Relaxed structures from a DFT study of Mn on Ga's site at the threading edge (a-type) dislocation in GaN (P63mc)

They can include metastable forms and reference structures, such as a clean host or a free molecule. Learned potentials proposed many of the starting structures, and made any amorphous part.

The defect in the dipole's cell (Ga339MnN340, charge -1, net moment 4.9 μB), relaxed in r2SCAN:
680
Lattice="27.1054 0 -0.0001 1.511 27.6512 -0.0001 0 0 10.3674" pbc="T T T"
Ga 4.121 4.732 0
Ga 7.866 4.751 0
Ga 19.522 7.011 -0.001
Ga 17.973 9.804 0.002
Ga 21.074 9.769 0.003
Ga 24.167 9.847 0.004
Ga 14.909 9.944 0.001
Ga 27.195 10.045 0.003
Ga 11.895 10.134 0.001
Ga 19.519 12.538 0.003
Ga 22.581 12.559 0.004
Ga 16.496 12.692 0.001
Ga 25.588 12.765 0.003
Ga 13.502 12.9 0.001
Ga 1.443 13.06 0.002
Ga 10.528 13.128 0.002
Ga 4.451 13.269 0.002
Ga 7.514 13.29 0.002
Ga 21.039 15.248 0.001
Ga 18.054 15.418 0
Ga 24.016 15.464 0.002
Ga 15.083 15.668 0
Ga 26.977 15.77 0.003
Ga 12.083 15.868 0.003
Ga 2.893 15.977 0.005
Ga 9.048 16.018 0.004
Ga 5.968 16.059 0.004
Ga 16.741 18.419 0.002
Ga 25.32 18.48 0.008
Ga 13.708 18.61 0.002
Ga 1.264 18.686 0.006
Ga 4.374 18.798 0.005
Ga 7.507 18.818 0.004
Ga 10.627 18.75 0.004
Ga 18.876 21.113 0.005
Ga 23.18 21.131 0.006
Ga 26.486 21.335 0.001
Ga 2.646 21.489 0.001
Ga 9.119 21.543 0
Ga 5.889 21.558 0.001
Ga 21.027 23.708 0.003
Ga 17.535 23.897 0.008
Ga 24.536 23.912 0.004
Ga 27.942 24.099 0
Ga 4.194 24.242 -0.001
Ga 7.506 24.284 -0.001
Ga 15.942 26.663 0
Ga 26.136 26.663 0.001
Ga 2.44 26.84 0
Ga 12.555 26.838 -0.001
N 17.976 9.812 1.947
N 21.078 9.774 1.947
N 24.173 9.854 1.946
N 14.904 9.955 1.948
N 27.211 10.056 1.945
N 11.877 10.15 1.947
N 3.035 10.38 1.927
N 8.942 10.423 1.926
N 5.987 10.654 1.903
N 19.526 12.548 1.938
N 22.578 12.567 1.938
N 16.501 12.7 1.942
N 25.581 12.778 1.942
N 13.509 12.92 1.946
N 1.435 13.071 1.94
N 10.533 13.141 1.94
N 4.437 13.297 1.933
N 7.526 13.318 1.933
N 21.046 15.256 1.92
N 18.045 15.409 1.932
N 24.017 15.475 1.934
N 15.087 15.688 1.944
N 26.97 15.787 1.944
N 12.089 15.884 1.945
N 2.883 15.993 1.943
N 9.058 16.035 1.943
N 5.969 16.072 1.943
N 19.605 18.03 1.878
N 22.462 18.126 1.914
N 16.71 18.442 1.941
N 25.349 18.5 1.943
N 13.693 18.623 1.945
N 1.275 18.697 1.946
N 4.378 18.802 1.948
N 7.51 18.822 1.948
N 10.626 18.759 1.947
N 23.349 21.143 1.95
N 18.621 21.214 1.892
N 15.504 21.304 1.947
N 19.522 1.536 1.963
N 16.19 1.593 1.964
N 22.858 1.577 1.964
N 26.249 1.724 1.963
N 12.815 1.751 1.963
N 2.558 1.908 1.966
N 9.421 1.926 1.966
N 5.994 2.087 1.972
N 17.881 4.281 1.959
N 21.165 4.266 1.959
N 24.473 4.336 1.96
N 14.584 4.375 1.961
N 0.729 4.495 1.963
N 11.241 4.54 1.963
N 4.166 4.708 1.971
N 7.818 4.729 1.972
N 19.524 7.008 1.954
N 22.735 7.029 1.954
N 16.321 7.075 1.955
N 25.957 7.144 1.955
N 13.119 7.216 1.956
N 2.092 7.363 1.953
N 9.892 7.418 1.954
N 5.211 7.799 1.953
N 6.78 7.811 1.954
N 26.539 21.335 1.953
N 12.322 21.447 1.952
N 2.662 21.48 1.954
N 5.893 21.549 1.954
N 9.115 21.536 1.954
N 21.032 23.655 1.981
N 17.511 23.906 1.971
N 24.543 23.886 1.969
N 14.139 24.063 1.96
N 27.947 24.074 1.961
N 4.194 24.219 1.96
N 10.809 24.209 1.96
N 7.506 24.266 1.96
N 19.35 26.471 1.969
N 22.715 26.466 1.969
N 15.936 26.646 1.964
N 26.136 26.631 1.965
N 2.439 26.81 1.963
N 12.553 26.815 1.963
N 5.829 26.964 1.965
N 9.179 26.966 1.965
Ga 22.036 19.9 2.535
Ga 17.849 0.679 2.59
Ga 21.193 0.675 2.591
Ga 14.469 0.833 2.591
Ga 24.583 0.82 2.592
Ga 0.887 0.997 2.592
Ga 11.083 1.005 2.592
Ga 4.307 1.169 2.59
Ga 7.679 1.172 2.589
Ga 16.215 3.44 2.591
Ga 19.52 3.382 2.591
Ga 22.831 3.422 2.591
Ga 12.879 3.591 2.591
Ga 26.185 3.562 2.592
Ga 2.482 3.749 2.595
Ga 9.498 3.769 2.595
Ga 5.994 3.966 2.596
Ga 17.907 6.122 2.593
Ga 21.135 6.105 2.593
Ga 14.683 6.217 2.592
Ga 24.375 6.174 2.592
Ga 0.53 6.329 2.591
Ga 11.447 6.379 2.591
Ga 3.818 6.53 2.593
Ga 8.174 6.553 2.593
Ga 19.519 8.844 2.595
Ga 16.399 8.914 2.596
Ga 22.651 8.864 2.596
Ga 25.76 8.977 2.597
Ga 13.321 9.058 2.596
Ga 1.701 9.187 2.598
Ga 10.291 9.249 2.597
Ga 4.61 9.555 2.592
Ga 7.378 9.572 2.591
Ga 17.977 11.642 2.595
Ga 21.059 11.6 2.595
Ga 24.136 11.682 2.597
Ga 14.942 11.797 2.595
Ga 27.152 11.898 2.595
Ga 11.946 12.001 2.594
Ga 3.007 12.2 2.594
Ga 8.973 12.244 2.594
Ga 5.988 12.409 2.594
Ga 19.511 14.362 2.591
Ga 22.583 14.379 2.594
Ga 16.495 14.531 2.592
Ga 25.58 14.609 2.593
Ga 13.526 14.77 2.592
Ga 1.435 14.902 2.595
Ga 10.531 14.973 2.594
Ga 4.445 15.102 2.597
Ga 7.507 15.123 2.596
Ga 21.039 17.045 2.58
Ga 18.069 17.228 2.577
Ga 24.003 17.293 2.59
Ga 15.142 17.537 2.591
Ga 26.927 17.624 2.596
Ga 12.122 17.723 2.592
Ga 2.855 17.817 2.596
Ga 5.95 17.894 2.595
Ga 9.054 17.86 2.594
Ga 17.005 20.285 2.57
Ga 25.027 20.313 2.586
Ga 13.87 20.457 2.586
Ga 28.199 20.52 2.588
Ga 4.298 20.631 2.59
Ga 10.696 20.591 2.589
Ga 7.503 20.653 2.591
Ga 19.17 22.926 2.59
Ga 22.88 22.937 2.597
Ga 15.772 23.13 2.582
Ga 26.305 23.156 2.589
Ga 2.556 23.311 2.589
Ga 12.437 23.281 2.586
Ga 5.862 23.384 2.59
Ga 9.145 23.373 2.589
Ga 21.03 25.556 2.588
Ga 17.597 25.732 2.591
Ga 24.466 25.726 2.59
Ga 14.206 25.899 2.589
Ga 27.881 25.909 2.591
Ga 4.165 26.061 2.59
Ga 7.505 26.111 2.589
Ga 10.837 26.052 2.589
Mn 19.677 19.813 2.697
N 17.911 6.129 4.546
N 21.128 6.114 4.546
N 14.708 6.219 4.545
N 24.35 6.182 4.545
N 0.449 6.323 4.541
N 11.533 6.368 4.542
N 3.562 6.492 4.522
N 8.437 6.514 4.522
N 19.516 8.842 4.54
N 16.402 8.907 4.539
N 22.645 8.861 4.539
N 13.34 9.044 4.538
N 25.744 8.968 4.537
N 1.663 9.168 4.533
N 10.333 9.227 4.534
N 4.539 9.541 4.504
N 7.453 9.559 4.504
N 17.968 11.629 4.534
N 21.058 11.591 4.534
N 24.144 11.669 4.535
N 14.938 11.783 4.537
N 27.159 11.882 4.535
N 11.943 11.982 4.537
N 3.004 12.195 4.526
N 8.979 12.238 4.526
N 5.989 12.374 4.515
N 19.502 14.343 4.522
N 22.594 14.362 4.525
N 16.494 14.525 4.531
N 25.593 14.595 4.531
N 13.519 14.749 4.537
N 1.444 14.89 4.534
N 10.524 14.961 4.535
N 4.453 15.085 4.531
N 7.501 15.106 4.531
N 21.05 17.004 4.499
N 18.095 17.242 4.513
N 23.998 17.282 4.517
N 15.157 17.519 4.536
N 26.92 17.611 4.538
N 12.125 17.71 4.54
N 2.854 17.807 4.539
N 9.051 17.85 4.539
N 5.948 17.886 4.539
N 21.841 19.869 4.539
N 17.149 20.256 4.54
N 24.932 20.304 4.543
N 13.913 20.452 4.546
N 28.172 20.52 4.547
N 4.29 20.634 4.546
N 10.707 20.59 4.546
N 7.502 20.655 4.546
N 17.846 0.703 4.558
N 21.196 0.702 4.558
N 14.47 0.855 4.555
N 24.584 0.851 4.555
N 0.885 1.028 4.556
N 11.085 1.029 4.556
N 4.312 1.203 4.561
N 7.676 1.203 4.561
N 19.519 3.4 4.552
N 22.829 3.444 4.552
N 16.216 3.458 4.552
N 12.888 3.606 4.552
N 26.177 3.584 4.552
N 2.469 3.765 4.559
N 9.513 3.781 4.56
N 5.995 4.027 4.572
N 20.279 19.861 4.647
N 19.212 22.952 4.567
N 22.858 22.958 4.568
N 15.786 23.131 4.553
N 26.294 23.169 4.557
N 2.552 23.328 4.553
N 12.442 23.292 4.551
N 5.861 23.398 4.551
N 9.145 23.384 4.551
N 21.032 25.585 4.566
N 17.603 25.749 4.559
N 24.466 25.756 4.557
N 14.208 25.92 4.555
N 27.88 25.937 4.555
N 4.168 26.088 4.555
N 7.505 26.131 4.554
N 10.834 26.075 4.555
Ga 4.884 7.715 5.087
Ga 7.111 7.732 5.088
Ga 16.187 1.615 5.182
Ga 19.52 1.555 5.182
Ga 22.86 1.603 5.182
Ga 12.818 1.771 5.182
Ga 26.247 1.752 5.182
Ga 2.554 1.933 5.182
Ga 9.426 1.946 5.182
Ga 5.995 2.12 5.179
Ga 17.881 4.293 5.181
Ga 21.162 4.279 5.182
Ga 14.59 4.386 5.179
Ga 24.466 4.352 5.18
Ga 0.71 4.506 5.178
Ga 11.261 4.546 5.177
Ga 4.121 4.732 5.183
Ga 7.866 4.751 5.184
Ga 19.522 7.012 5.183
Ga 22.721 7.033 5.183
Ga 16.333 7.075 5.182
Ga 25.912 7.143 5.181
Ga 13.165 7.211 5.179
Ga 1.946 7.351 5.181
Ga 10.042 7.403 5.18
Ga 17.973 9.805 5.186
Ga 21.075 9.769 5.187
Ga 24.167 9.847 5.188
Ga 14.91 9.945 5.185
Ga 27.196 10.045 5.186
Ga 11.895 10.134 5.185
Ga 3.012 10.376 5.181
Ga 8.969 10.419 5.181
Ga 5.99 10.577 5.17
Ga 19.52 12.539 5.187
Ga 22.582 12.558 5.189
Ga 16.497 12.693 5.185
Ga 25.59 12.764 5.186
Ga 13.503 12.901 5.185
Ga 1.444 13.059 5.185
Ga 10.528 13.128 5.185
Ga 4.452 13.268 5.185
Ga 7.515 13.29 5.185
Ga 21.042 15.247 5.186
Ga 18.056 15.42 5.182
Ga 24.021 15.462 5.187
Ga 15.083 15.669 5.184
Ga 26.979 15.77 5.187
Ga 12.084 15.868 5.186
Ga 2.894 15.977 5.188
Ga 9.048 16.018 5.188
Ga 5.969 16.059 5.187
Ga 19.66 18.079 5.203
Ga 22.428 18.103 5.186
Ga 16.746 18.422 5.181
Ga 25.327 18.481 5.192
Ga 13.71 18.609 5.186
Ga 1.267 18.686 5.19
Ga 10.629 18.75 5.187
Ga 4.375 18.798 5.188
Ga 7.508 18.818 5.187
Ga 18.867 21.134 5.198
Ga 23.223 21.14 5.19
Ga 15.585 21.292 5.18
Ga 26.494 21.334 5.183
Ga 12.346 21.449 5.182
Ga 2.649 21.489 5.184
Ga 9.12 21.543 5.184
Ga 5.89 21.558 5.184
Ga 21.031 23.707 5.192
Ga 17.529 23.905 5.186
Ga 24.54 23.918 5.19
Ga 14.148 24.078 5.182
Ga 27.944 24.101 5.184
Ga 4.194 24.242 5.183
Ga 10.811 24.227 5.182
Ga 7.506 24.284 5.183
Ga 19.345 26.498 5.183
Ga 22.718 26.498 5.182
Ga 15.94 26.665 5.185
Ga 26.137 26.665 5.184
Ga 2.44 26.84 5.183
Ga 12.554 26.839 5.183
Ga 5.833 26.992 5.182
Ga 9.176 26.991 5.181
N 19.521 1.535 7.147
N 16.191 1.592 7.148
N 22.858 1.577 7.148
N 12.816 1.749 7.147
N 26.25 1.726 7.147
N 2.559 1.909 7.149
N 9.421 1.926 7.15
N 17.881 4.281 7.143
N 21.165 4.266 7.143
N 24.473 4.336 7.144
N 14.585 4.375 7.144
N 0.729 4.496 7.146
N 11.242 4.539 7.147
N 19.524 7.009 7.138
N 22.734 7.03 7.138
N 16.322 7.076 7.139
N 25.956 7.145 7.139
N 13.119 7.217 7.14
N 2.092 7.363 7.137
N 9.892 7.418 7.138
N 5.211 7.799 7.137
N 6.78 7.811 7.137
N 17.977 9.815 7.131
N 21.078 9.777 7.13
N 24.172 9.857 7.131
N 14.905 9.957 7.132
N 27.211 10.056 7.129
N 11.877 10.15 7.13
N 3.035 10.379 7.11
N 8.942 10.423 7.11
N 5.988 10.654 7.087
N 19.526 12.556 7.122
N 22.575 12.576 7.123
N 16.503 12.704 7.126
N 25.582 12.776 7.126
N 13.509 12.919 7.13
N 1.435 13.07 7.124
N 10.533 13.14 7.124
N 4.438 13.297 7.117
N 7.526 13.318 7.117
N 21.039 15.283 7.105
N 18.048 15.423 7.114
N 24.022 15.471 7.118
N 15.086 15.687 7.128
N 26.972 15.784 7.128
N 12.089 15.883 7.128
N 2.885 15.992 7.127
N 9.058 16.034 7.127
N 5.969 16.071 7.127
N 19.574 18.095 7.109
N 22.487 18.123 7.094
N 16.697 18.441 7.119
N 25.361 18.499 7.128
N 13.688 18.623 7.128
N 1.282 18.696 7.13
N 4.381 18.802 7.132
N 7.51 18.822 7.132
N 10.625 18.759 7.131
N 18.591 21.157 7.122
N 23.464 21.175 7.119
N 15.497 21.3 7.131
N 26.574 21.34 7.135
N 12.319 21.447 7.135
N 2.674 21.482 7.137
N 5.897 21.55 7.138
N 9.115 21.536 7.137
N 17.513 23.889 7.15
N 14.138 24.062 7.143
N 27.953 24.079 7.145
N 4.196 24.221 7.144
N 10.809 24.209 7.143
N 7.507 24.267 7.144
N 15.939 26.64 7.149
N 26.139 26.636 7.148
N 2.441 26.812 7.147
N 12.554 26.815 7.146
N 5.83 26.965 7.149
N 9.18 26.967 7.149
N 5.994 2.087 7.156
N 4.166 4.709 7.155
N 7.819 4.729 7.156
N 21.034 23.643 7.165
N 24.556 23.9 7.153
N 19.35 26.465 7.153
N 22.715 26.465 7.153
Ga 19.914 19.928 7.674
Ga 22.141 19.95 7.678
Ga 17.849 0.676 7.774
Ga 21.192 0.674 7.774
Ga 14.47 0.829 7.775
Ga 24.585 0.823 7.775
Ga 0.887 0.999 7.776
Ga 11.084 1.004 7.776
Ga 4.307 1.17 7.773
Ga 7.68 1.172 7.773
Ga 16.215 3.439 7.775
Ga 19.52 3.381 7.775
Ga 22.831 3.422 7.775
Ga 12.879 3.589 7.775
Ga 26.186 3.563 7.775
Ga 2.483 3.749 7.779
Ga 9.498 3.769 7.779
Ga 5.995 3.966 7.78
Ga 17.907 6.122 7.776
Ga 21.135 6.106 7.776
Ga 14.684 6.217 7.775
Ga 24.375 6.175 7.776
Ga 0.53 6.33 7.775
Ga 11.448 6.378 7.775
Ga 3.818 6.53 7.776
Ga 8.175 6.553 7.777
Ga 19.519 8.846 7.779
Ga 16.4 8.915 7.78
Ga 22.651 8.865 7.78
Ga 25.759 8.978 7.781
Ga 13.322 9.058 7.78
Ga 1.701 9.186 7.782
Ga 10.291 9.248 7.781
Ga 4.611 9.554 7.775
Ga 7.378 9.572 7.774
Ga 17.978 11.645 7.779
Ga 21.058 11.603 7.779
Ga 24.134 11.686 7.78
Ga 14.944 11.799 7.779
Ga 27.153 11.896 7.779
Ga 11.946 12 7.777
Ga 3.007 12.199 7.778
Ga 8.973 12.243 7.777
Ga 5.988 12.409 7.778
Ga 19.511 14.372 7.775
Ga 22.577 14.392 7.777
Ga 16.499 14.536 7.775
Ga 25.583 14.606 7.778
Ga 13.526 14.768 7.776
Ga 1.437 14.9 7.779
Ga 10.531 14.972 7.778
Ga 4.446 15.101 7.78
Ga 7.507 15.123 7.78
Ga 21.04 17.079 7.761
Ga 18.053 17.241 7.772
Ga 24.013 17.288 7.775
Ga 15.135 17.535 7.774
Ga 26.935 17.621 7.779
Ga 12.119 17.722 7.776
Ga 2.859 17.816 7.78
Ga 5.952 17.893 7.779
Ga 9.054 17.859 7.778
Ga 16.987 20.264 7.774
Ga 25.076 20.316 7.78
Ga 13.864 20.457 7.769
Ga 28.217 20.521 7.774
Ga 4.304 20.631 7.775
Ga 10.695 20.591 7.773
Ga 7.504 20.653 7.775
Ga 19.16 22.921 7.778
Ga 22.901 22.935 7.777
Ga 15.767 23.123 7.768
Ga 26.313 23.158 7.77
Ga 2.559 23.312 7.772
Ga 12.436 23.281 7.77
Ga 5.863 23.385 7.773
Ga 9.145 23.373 7.773
Ga 21.031 25.549 7.772
Ga 17.599 25.722 7.775
Ga 24.47 25.732 7.775
Ga 14.207 25.897 7.774
Ga 27.883 25.911 7.775
Ga 4.166 26.062 7.774
Ga 7.505 26.111 7.773
Ga 10.837 26.053 7.773
N 17.845 0.703 9.741
N 21.196 0.702 9.741
N 14.47 0.854 9.739
N 24.584 0.851 9.739
N 0.885 1.027 9.74
N 11.085 1.028 9.74
N 4.311 1.203 9.744
N 7.676 1.203 9.744
N 19.519 3.4 9.736
N 22.829 3.444 9.736
N 16.216 3.458 9.736
N 12.888 3.605 9.736
N 26.177 3.584 9.736
N 2.468 3.765 9.743
N 9.513 3.781 9.743
N 17.911 6.128 9.73
N 21.128 6.114 9.73
N 14.708 6.219 9.728
N 24.35 6.182 9.728
N 0.449 6.323 9.725
N 11.533 6.367 9.725
N 3.562 6.492 9.706
N 8.437 6.514 9.706
N 19.516 8.841 9.723
N 16.402 8.906 9.723
N 22.645 8.861 9.723
N 13.34 9.044 9.722
N 25.744 8.968 9.721
N 1.663 9.168 9.717
N 10.333 9.227 9.718
N 4.539 9.541 9.687
N 7.453 9.559 9.688
N 17.967 11.628 9.718
N 21.057 11.59 9.718
N 24.143 11.67 9.718
N 14.937 11.782 9.72
N 27.159 11.882 9.719
N 11.942 11.981 9.721
N 3.004 12.195 9.71
N 8.979 12.238 9.71
N 5.989 12.374 9.698
N 19.5 14.342 9.706
N 22.591 14.362 9.707
N 16.492 14.523 9.714
N 25.59 14.596 9.716
N 13.518 14.748 9.721
N 1.443 14.891 9.718
N 10.524 14.961 9.719
N 4.452 15.085 9.715
N 7.5 15.106 9.715
N 21.045 17 9.671
N 18.08 17.235 9.697
N 23.988 17.286 9.705
N 15.152 17.518 9.72
N 26.916 17.611 9.722
N 12.123 17.71 9.724
N 2.852 17.807 9.723
N 9.05 17.85 9.723
N 5.947 17.887 9.723
N 20.242 19.845 9.715
N 21.806 19.86 9.728
N 17.14 20.246 9.728
N 24.918 20.305 9.739
N 13.911 20.452 9.73
N 28.168 20.52 9.734
N 4.289 20.634 9.731
N 10.706 20.59 9.73
N 7.501 20.655 9.73
N 19.216 22.947 9.741
N 22.854 22.955 9.749
N 15.788 23.13 9.738
N 26.292 23.169 9.739
N 2.551 23.328 9.736
N 12.442 23.292 9.735
N 5.861 23.398 9.735
N 9.145 23.385 9.735
N 21.032 25.586 9.748
N 17.604 25.743 9.742
N 24.465 25.754 9.743
N 14.208 25.919 9.739
N 27.88 25.937 9.739
N 4.168 26.088 9.739
N 7.505 26.131 9.738
N 10.834 26.075 9.739
N 5.995 4.027 9.756
Ga 4.884 7.715 10.271
Ga 7.11 7.731 10.272
Ga 16.187 1.615 10.365
Ga 19.52 1.555 10.365
Ga 22.86 1.603 10.366
Ga 12.819 1.77 10.366
Ga 26.247 1.751 10.366
Ga 2.554 1.932 10.366
Ga 9.426 1.946 10.365
Ga 5.995 2.12 10.363
Ga 17.881 4.292 10.365
Ga 21.162 4.279 10.365
Ga 14.59 4.386 10.363
Ga 24.466 4.351 10.364
Ga 0.71 4.506 10.361
Ga 11.261 4.545 10.36
Ga 22.721 7.033 10.366
Ga 16.332 7.075 10.365
Ga 25.912 7.144 10.364
Ga 13.165 7.211 10.363
Ga 1.946 7.351 10.364
Ga 10.042 7.403 10.364
Ga 3.012 10.377 10.365
Ga 8.969 10.419 10.364
Ga 5.99 10.577 10.354
Ga 19.651 18.083 10.356
Ga 22.408 18.108 10.364
Ga 15.589 21.289 10.361
Ga 12.345 21.449 10.366
Ga 14.149 24.077 10.366
Ga 10.811 24.227 10.366
Ga 19.344 26.497 10.366
Ga 22.717 26.498 10.366
Ga 5.833 26.992 10.365
Ga 9.176 26.991 10.365
